Relaxed surfaces of GaInN2 (Pna21)

Miller indices refer to the conventional cell with roughly a = 5.8 Å, b = 6.7 Å, c = 5.4 Å. A slab's termination, or an adsorbate's site, needn't be the most stable one. Unless it was free, the lattice is the bulk crystal's, which may come from another functional.

A (100) slab (8 Ga, 8 In and 16 N atoms), relaxed in r2SCAN:
32
Lattice="5.4453 0 0 0 6.7409 0 0 0 24.1986" pbc="T T F"
N 4.883 5.8 7.189
N 4.635 2.636 7.412
In 2.843 5.865 7.382
Ga 2.846 2.545 7.67
N 1.9 4.115 8.124
Ga 5.391 4.218 8.115
In 5.406 0.845 8.164
N 2.112 0.918 8.315
N 4.862 4.329 10.077
Ga 2.718 0.832 10.245
In 2.7 4.229 10.197
N 4.653 0.73 10.259
N 1.919 6.016 11.049
In 5.403 2.533 11.123
Ga 5.413 5.899 11.08
N 2.13 2.419 11.215
N 4.853 5.789 12.983
Ga 2.69 2.528 13.118
N 4.642 2.645 13.15
In 2.68 5.904 13.076
N 1.93 4.1 13.94
In 5.422 0.858 14.001
Ga 5.441 4.203 13.954
N 2.139 0.958 14.121
N 4.835 4.289 15.884
In 2.683 4.215 16.035
N 4.622 0.745 16.074
Ga 2.668 0.847 16.084
Ga 0.123 5.915 16.528
In 0.12 2.494 16.817
N 1.912 6.006 16.787
N 2.161 2.43 17.01

A (010) slab (8 Ga, 8 In and 16 N atoms), relaxed in r2SCAN:
32
Lattice="5.4453 0 0 0 5.8019 0 0 0 26.3551" pbc="T T F"
N 4.864 5.248 7.152
N 1.899 3.262 7.386
In 2.811 5.13 7.391
Ga 0.097 3.567 7.557
In 5.426 0.538 8.903
Ga 2.684 2.434 8.93
N 4.634 2.516 8.861
N 2.14 0.565 9.047
N 2.14 3.462 10.545
Ga 2.706 5.344 10.642
In 5.412 3.421 10.691
N 4.655 5.43 10.741
N 1.928 0.368 12.216
Ga 5.423 0.439 12.324
In 2.688 2.374 12.331
N 4.858 2.313 12.457
N 4.858 5.214 13.898
Ga 5.423 3.34 14.031
In 2.688 5.274 14.025
N 1.928 3.269 14.14
N 4.655 2.53 15.614
In 5.412 0.52 15.664
Ga 2.706 2.443 15.713
N 2.14 0.561 15.81
N 2.14 3.466 17.308
Ga 2.684 5.335 17.425
In 5.426 3.439 17.452
N 4.634 5.417 17.494
Ga 0.097 0.666 18.798
N 1.899 0.361 18.969
In 2.811 2.229 18.964
N 4.864 2.347 19.204

A (120) slab (16 Ga, 16 In and 32 N atoms), relaxed in r2SCAN:
64
Lattice="5.4453 0 0 0 13.4196 0 0 0 24.3516" pbc="T T F"
N 1.926 13.38 7.173
N 2.158 3.498 7.294
N 1.908 9.894 7.383
In 0.124 3.361 7.53
N 2.143 6.724 7.504
In 0.097 6.753 7.529
Ga 0.175 13.358 7.637
Ga 0.126 10.047 7.651
In 2.682 11.68 8.135
In 2.689 1.644 8.152
Ga 2.677 5.06 8.247
Ga 2.664 8.395 8.242
N 4.618 8.523 8.241
N 4.826 11.716 8.168
N 4.832 1.525 8.331
N 4.633 5.047 8.419
N 1.926 4.969 10.101
N 2.136 8.5 10.197
N 1.926 1.508 10.251
Ga 5.436 1.633 10.254
Ga 5.435 4.974 10.254
In 5.42 8.382 10.317
N 2.144 11.748 10.344
In 5.429 11.756 10.322
N 4.851 3.304 11.063
Ga 2.688 0.003 11.186
N 4.64 0.128 11.162
In 2.68 3.281 11.169
In 2.678 6.652 11.159
Ga 2.687 10.081 11.187
N 4.849 6.537 11.263
N 4.638 10.067 11.362
N 1.915 10 12.99
N 2.126 0.11 13.089
In 5.403 3.367 13.183
N 1.918 6.519 13.189
Ga 5.411 6.644 13.165
Ga 5.41 9.986 13.165
In 5.4 13.415 13.192
N 2.129 3.343 13.289
In 2.706 8.311 14.03
N 4.867 8.319 14.008
In 2.698 11.686 14.034
Ga 2.713 1.673 14.098
Ga 2.714 5.015 14.098
N 4.649 5.139 14.101
N 4.859 11.567 14.154
N 4.649 1.678 14.251
N 1.911 1.6 15.933
N 2.109 5.123 16.02
Ga 5.4 1.587 16.104
N 1.895 11.544 16.11
Ga 5.386 11.672 16.11
In 5.412 5.004 16.2
N 2.104 8.352 16.183
In 5.405 8.387 16.217
Ga 2.898 6.709 16.715
Ga 2.848 10.021 16.701
In 2.847 3.287 16.821
In 2.82 13.314 16.823
N 4.866 13.343 16.848
N 4.631 10.173 16.969
N 4.881 3.15 17.058
N 4.649 6.687 17.179

A (110) slab (12 Ga, 12 In and 24 N atoms), relaxed in r2SCAN with the first 19 atoms held:
48
Lattice="5.4453 0 0 0 8.8939 0 0 0 26.9829" pbc="T T F"
N 4.663 7.88 11.018
N 1.94 3.924 11.589
Ga 5.437 4.056 11.567
Ga 2.714 2.189 11.996
N 4.663 2.321 11.974
N 1.94 7.26 12.545
Ga 5.437 7.219 12.673
N 4.873 5.359 12.921
In 2.703 5.309 13.043
In 5.426 1.539 13.83
N 2.15 1.667 13.797
In 2.703 8.491 14.131
N 4.873 8.364 14.163
In 5.426 4.721 14.918
N 2.15 4.671 15.039
Ga 2.714 2.811 15.288
N 4.663 2.77 15.416
N 1.94 7.709 15.986
Ga 5.437 7.841 15.965
N 1.908 0.149 7.179
Ga 0.106 0.12 7.468
N 4.621 7.43 7.608
Ga 2.81 7.585 7.841
N 1.932 3.537 8.141
In 2.695 1.622 8.487
N 4.847 1.599 8.498
Ga 0.171 3.329 8.553
In 5.427 6.621 9.391
N 2.136 6.768 9.436
In 2.698 4.703 9.698
N 4.849 4.579 9.764
N 2.164 0.91 10.602
In 5.44 0.918 10.552
Ga 2.713 7.953 10.909
Ga 2.732 5.985 16.368
N 4.677 6.099 16.393
N 1.932 2.175 16.961
Ga 5.43 2.136 17.098
N 4.877 0.277 17.316
In 2.717 0.237 17.434
N 2.135 5.445 18.225
In 5.426 5.28 18.344
In 2.855 3.448 18.385
N 4.901 3.233 18.569
In 0.091 8.387 19.233
Ga 2.875 6.801 19.386
N 2.15 8.512 19.397
N 4.646 6.607 19.811

A (320) slab (28 Ga, 28 In and 56 N atoms), relaxed in r2SCAN:
112
Lattice="5.4453 0 0 0 23.3154 0 0 0 24.6993" pbc="T T F"
N 1.897 22.788 7.139
N 4.853 20.836 7.186
N 4.608 3.552 7.342
N 1.886 5.225 7.273
N 4.874 14.885 7.299
N 2.159 17.137 7.336
N 2.134 11.217 7.447
In 2.824 15.139 7.437
In 2.793 20.926 7.358
Ga 0.075 5.146 7.544
N 4.621 9.224 7.456
In 0.071 11.095 7.481
In 0.112 16.847 7.496
Ga 0.121 22.521 7.527
Ga 2.797 3.66 7.604
Ga 2.822 9.505 7.655
N 4.848 6.392 8.847
N 4.845 0.316 8.927
In 2.686 0.448 8.85
In 5.408 2.391 8.927
In 2.687 6.36 8.874
N 1.911 8.343 8.856
Ga 5.409 8.256 8.906
N 2.124 2.526 9
Ga 2.698 12.183 9.022
N 4.648 12.289 9.038
N 1.924 13.951 8.974
Ga 5.42 14.062 8.964
Ga 2.7 17.947 9.012
In 5.418 19.861 9.006
N 4.647 17.874 9.147
N 2.136 19.811 9.108
N 4.864 15.061 10.588
N 1.928 17.012 10.555
N 1.93 22.657 10.585
Ga 5.427 22.775 10.622
Ga 2.706 3.415 10.685
In 5.414 5.35 10.686
N 4.861 9.068 10.654
In 2.69 9.216 10.694
In 5.411 11.169 10.734
N 2.14 11.318 10.729
In 2.692 15.006 10.698
Ga 5.426 16.931 10.684
Ga 2.702 20.874 10.681
N 4.651 20.997 10.693
N 4.657 3.329 10.762
N 2.145 5.299 10.759
N 4.859 0.506 12.171
N 1.927 2.447 12.171
In 2.688 0.434 12.264
Ga 5.42 2.379 12.272
N 1.921 8.076 12.33
Ga 5.416 8.22 12.333
N 4.856 17.797 12.343
In 2.687 17.934 12.329
Ga 2.693 6.29 12.367
N 4.644 6.434 12.369
Ga 2.698 12.13 12.427
In 5.411 14.075 12.435
In 5.41 19.891 12.37
N 2.133 20.027 12.357
N 4.649 12.062 12.528
N 2.136 14.003 12.528
N 4.868 9.21 13.94
N 1.934 11.18 13.937
N 4.863 3.191 13.971
In 2.688 3.34 13.965
In 5.413 5.293 14.005
N 2.138 5.441 14.045
In 2.692 9.159 14.013
Ga 5.429 11.094 14.014
N 1.928 16.828 14.006
Ga 5.425 16.951 14.018
Ga 2.704 20.893 14.016
In 5.415 22.818 14.001
Ga 2.705 15.05 14.077
N 4.652 15.168 14.115
N 4.65 20.812 14.144
N 2.141 22.764 14.111
N 4.859 18.014 15.591
N 1.925 19.951 15.552
Ga 2.697 0.447 15.735
N 4.647 0.559 15.726
N 1.926 2.22 15.662
Ga 5.42 2.327 15.677
N 4.847 11.983 15.699
In 2.695 17.964 15.693
Ga 5.423 19.877 15.687
N 4.633 6.166 15.843
Ga 2.687 6.254 15.793
In 5.41 8.15 15.825
In 2.685 12.118 15.772
In 5.408 14.061 15.849
N 2.122 14.193 15.772
N 2.125 8.118 15.852
Ga 0.099 5.005 17.044
Ga 0.075 10.85 17.096
In 2.794 3.414 17.219
N 1.898 5.286 17.243
Ga 2.798 9.363 17.155
Ga 2.843 15.303 17.173
In 2.835 20.977 17.203
N 4.856 3.292 17.252
In 0.07 16.899 17.341
In 0.101 22.685 17.262
N 4.609 9.285 17.426
N 1.885 10.957 17.357
N 4.882 20.688 17.364
N 2.152 22.94 17.401
N 2.131 16.989 17.513
N 4.619 15.037 17.56

A (210) slab (16 Ga, 16 In and 32 N atoms), relaxed in r2SCAN with the first 25 atoms held:
64
Lattice="5.4453 0 0 0 14.6773 0 0 0 24.4867" pbc="T T F"
N 2.15 7.037 10.155
N 4.873 10.823 10.425
In 2.703 10.954 10.433
In 5.426 12.897 10.727
N 2.15 13.028 10.734
N 4.873 2.137 11.005
In 2.703 2.052 11.106
N 1.94 4.062 11.215
Ga 5.437 3.985 11.325
Ga 2.714 7.875 11.837
N 4.663 8.007 11.856
N 1.94 9.652 11.968
Ga 5.437 9.784 11.987
Ga 2.714 13.674 12.499
N 4.663 13.597 12.609
In 5.426 0.93 12.719
N 2.15 0.845 12.819
N 4.873 4.631 13.09
In 2.703 4.762 13.097
In 5.426 6.705 13.391
N 2.15 6.836 13.399
N 4.873 10.622 13.67
In 2.703 10.538 13.77
N 1.94 12.548 13.88
Ga 5.437 12.47 13.99
N 4.626 11.298 7.258
Ga 2.827 11.539 7.473
In 0.07 13.15 7.511
N 2.132 13.26 7.49
N 4.884 2.353 7.742
In 2.832 2.581 7.911
N 2.17 4.58 8.055
In 0.119 4.281 8.178
N 4.881 8.298 8.361
In 2.826 8.287 8.543
N 1.912 10.208 8.498
Ga 5.397 10.121 8.567
Ga 2.706 14.091 9.135
N 4.658 14.214 9.166
N 1.936 1.186 9.271
Ga 5.431 1.311 9.278
Ga 2.718 5.19 9.812
N 4.665 5.125 9.93
In 5.433 7.136 10.03
Ga 2.697 1.67 14.534
N 4.644 1.812 14.53
N 1.932 3.454 14.649
Ga 5.43 3.576 14.679
Ga 2.693 7.454 15.233
N 4.638 7.373 15.299
In 5.414 9.355 15.439
N 2.129 9.3 15.479
N 4.845 13.178 15.787
In 0.109 0.52 15.928
In 2.681 13.314 15.85
N 2.163 0.668 16.066
In 2.797 4.466 16.329
N 4.861 4.352 16.355
Ga 0.103 6.079 16.356
N 1.906 6.327 16.564
Ga 2.804 10.398 16.908
Ga 0.09 11.878 17.027
N 4.615 10.294 17.164
N 1.897 11.957 17.291

A (210) slab (32 Ga, 32 In and 64 N atoms), relaxed in r2SCAN:
128
Lattice="5.4453 0 0 0 29.3545 0 0 0 25.1491" pbc="T T F"
N 4.617 26.553 7.134
N 1.892 28.214 7.252
Ga 2.811 26.629 7.408
Ga 0.081 28.112 7.512
N 4.625 2.878 7.855
N 4.611 17.464 7.987
Ga 2.824 3.132 8.084
In 0.075 4.735 8.098
N 2.137 4.859 8.08
Ga 2.813 17.705 8.211
In 0.052 19.318 8.231
N 2.116 19.425 8.21
N 4.879 8.617 8.417
N 4.873 23.142 8.416
In 2.827 8.84 8.588
In 2.82 23.301 8.567
In 5.404 25.177 8.552
N 2.119 25.326 8.642
N 2.16 10.83 8.785
In 0.109 10.534 8.903
In 2.692 29.198 8.949
N 4.854 29.234 8.926
N 1.917 1.825 9.125
N 4.866 14.474 9.098
Ga 5.415 1.731 9.169
In 2.81 14.468 9.286
Ga 5.385 16.296 9.298
N 1.899 16.388 9.252
Ga 2.704 5.663 9.74
N 4.656 5.773 9.767
N 1.932 7.428 9.929
Ga 5.427 7.545 9.931
Ga 2.69 20.246 9.857
N 4.639 20.372 9.891
N 1.908 22.017 9.972
Ga 5.406 22.157 9.961
Ga 2.71 26.059 10.443
N 4.658 25.966 10.503
Ga 2.707 11.395 10.556
In 5.412 27.977 10.639
N 4.653 11.33 10.678
N 2.145 27.921 10.698
In 5.417 13.341 10.782
N 2.13 13.23 10.901
N 4.862 2.358 10.993
In 2.691 2.494 11.054
N 4.858 16.997 11.155
In 2.683 17.133 11.199
In 5.413 4.437 11.314
N 2.143 4.584 11.323
In 5.399 19.068 11.456
N 2.132 19.212 11.461
N 4.869 8.332 11.678
N 4.853 22.998 11.671
In 2.696 8.254 11.787
In 2.686 22.916 11.784
N 1.922 24.932 11.812
Ga 5.411 24.861 11.912
N 1.932 10.259 11.954
Ga 5.426 10.173 12.057
Ga 2.686 28.74 12.409
N 4.642 28.888 12.429
N 1.922 1.169 12.527
Ga 5.426 1.308 12.54
Ga 2.703 14.057 12.609
N 4.645 14.197 12.622
N 1.919 15.833 12.72
Ga 5.409 15.98 12.74
Ga 2.704 5.193 13.092
N 4.655 5.107 13.195
Ga 2.688 19.86 13.237
N 4.645 19.788 13.337
In 5.419 7.112 13.362
In 5.408 21.804 13.365
N 2.146 7.034 13.471
N 2.13 21.722 13.478
N 4.854 25.508 13.688
In 2.676 25.652 13.694
N 4.865 10.782 13.826
In 2.69 10.928 13.835
In 5.405 27.587 13.95
N 2.135 27.724 13.995
In 5.414 12.871 14.095
N 4.853 2.135 14.248
N 2.14 13.008 14.156
In 2.695 2.025 14.367
N 1.93 4.036 14.471
In 2.689 16.744 14.51
N 4.867 16.8 14.451
Ga 5.43 3.97 14.593
N 1.935 18.755 14.646
Ga 5.433 18.661 14.706
Ga 2.704 7.82 15.218
N 4.655 7.938 15.22
Ga 2.683 22.563 15.188
N 4.631 22.703 15.177
N 1.916 24.349 15.258
Ga 5.413 24.474 15.292
N 1.933 9.593 15.382
Ga 5.426 9.702 15.409
In 0.087 0.898 15.863
N 4.621 28.333 15.897
Ga 2.662 28.424 15.851
N 4.639 13.541 16.024
Ga 2.693 13.634 15.98
N 2.143 0.892 16.051
In 2.831 4.832 16.246
N 2.132 15.486 16.223
In 5.414 15.522 16.2
N 4.883 4.536 16.364
N 4.841 19.394 16.507
In 0.104 6.526 16.561
In 2.681 19.544 16.597
In 0.098 21.419 16.582
N 2.156 6.749 16.732
N 2.15 21.578 16.733
N 4.838 25.296 16.939
In 2.775 25.403 16.918
Ga 0.09 27.016 16.938
N 4.86 10.507 17.069
In 2.797 10.63 17.051
Ga 0.102 12.234 17.065
N 1.888 27.256 17.162
N 1.902 12.487 17.294
Ga 2.804 16.608 17.637
Ga 0.088 18.091 17.741
N 4.614 16.506 17.898
N 1.895 18.167 18.015

A (110) slab (24 Ga, 24 In and 48 N atoms), relaxed in r2SCAN:
96
Lattice="5.4453 0 0 0 17.7878 0 0 0 27.898" pbc="T T F"
N 2.156 15.612 7.144
In 0.116 15.366 7.351
N 4.869 13.409 7.537
In 2.82 13.687 7.638
N 2.145 0.829 8.427
In 0.071 9.714 8.44
N 2.135 9.818 8.384
In 0.097 0.844 8.472
Ga 2.686 16.8 8.584
N 4.642 16.732 8.738
N 4.625 7.868 8.766
Ga 2.823 8.173 8.911
Ga 5.42 12.914 9.322
N 1.908 3.89 9.359
N 1.921 12.8 9.365
Ga 2.666 2.182 9.667
N 4.622 2.307 9.704
Ga 0.116 3.953 9.653
Ga 2.697 11.075 9.737
N 4.648 11.188 9.734
N 1.919 7.253 10.308
N 1.932 16.116 10.311
Ga 5.418 7.205 10.375
Ga 5.433 16.068 10.453
In 2.692 5.284 10.7
N 4.845 5.363 10.694
N 4.858 14.22 10.714
In 2.684 14.185 10.846
In 5.421 1.517 11.63
N 2.142 1.66 11.559
In 5.411 10.419 11.617
N 2.141 10.552 11.576
N 4.865 8.339 11.929
In 2.693 8.478 11.929
N 4.852 17.243 11.91
In 2.675 17.381 11.867
In 5.429 4.745 12.706
In 5.408 13.599 12.717
N 2.148 4.692 12.774
N 2.133 13.546 12.84
Ga 2.693 2.827 13.024
Ga 2.7 11.686 13.069
N 4.649 2.789 13.164
N 4.649 11.643 13.2
Ga 5.42 7.851 13.744
N 1.923 16.601 13.744
Ga 5.421 16.727 13.726
N 1.92 7.699 13.76
N 4.643 6.116 14.138
Ga 2.697 5.964 14.154
Ga 2.698 14.876 14.172
N 4.646 15.002 14.154
N 1.927 2.172 14.698
N 1.926 11.026 14.734
Ga 5.423 2.129 14.829
Ga 5.416 10.988 14.874
N 4.856 0.269 15.058
N 4.87 9.123 15.124
In 2.685 0.216 15.181
In 2.706 9.069 15.192
In 5.416 5.337 15.969
N 2.142 5.475 15.969
In 5.398 14.222 16.031
N 2.129 14.36 15.988
N 4.863 3.262 16.322
In 2.689 3.396 16.281
N 4.865 12.155 16.339
In 2.698 12.298 16.268
In 5.407 17.418 17.052
N 2.123 8.452 17.204
In 5.415 8.531 17.198
N 2.135 17.382 17.184
Ga 2.71 15.535 17.445
Ga 2.696 6.61 17.523
N 4.641 6.562 17.59
N 4.654 15.487 17.587
N 1.925 2.627 18.164
Ga 5.42 2.739 18.161
Ga 2.839 9.862 18.245
N 1.899 11.508 18.194
Ga 5.388 11.633 18.231
N 4.644 1.015 18.533
N 4.63 9.925 18.539
Ga 2.697 0.901 18.576
Ga 0.1 5.642 18.987
N 1.902 5.947 19.132
N 1.919 14.87 19.16
Ga 5.409 14.803 19.314
In 2.82 12.971 19.426
N 4.857 3.997 19.514
In 2.794 4.101 19.458
N 4.868 12.986 19.471
In 0.098 0.128 20.26
N 2.147 0.406 20.361
In 2.839 16.237 20.547
N 4.879 15.99 20.754
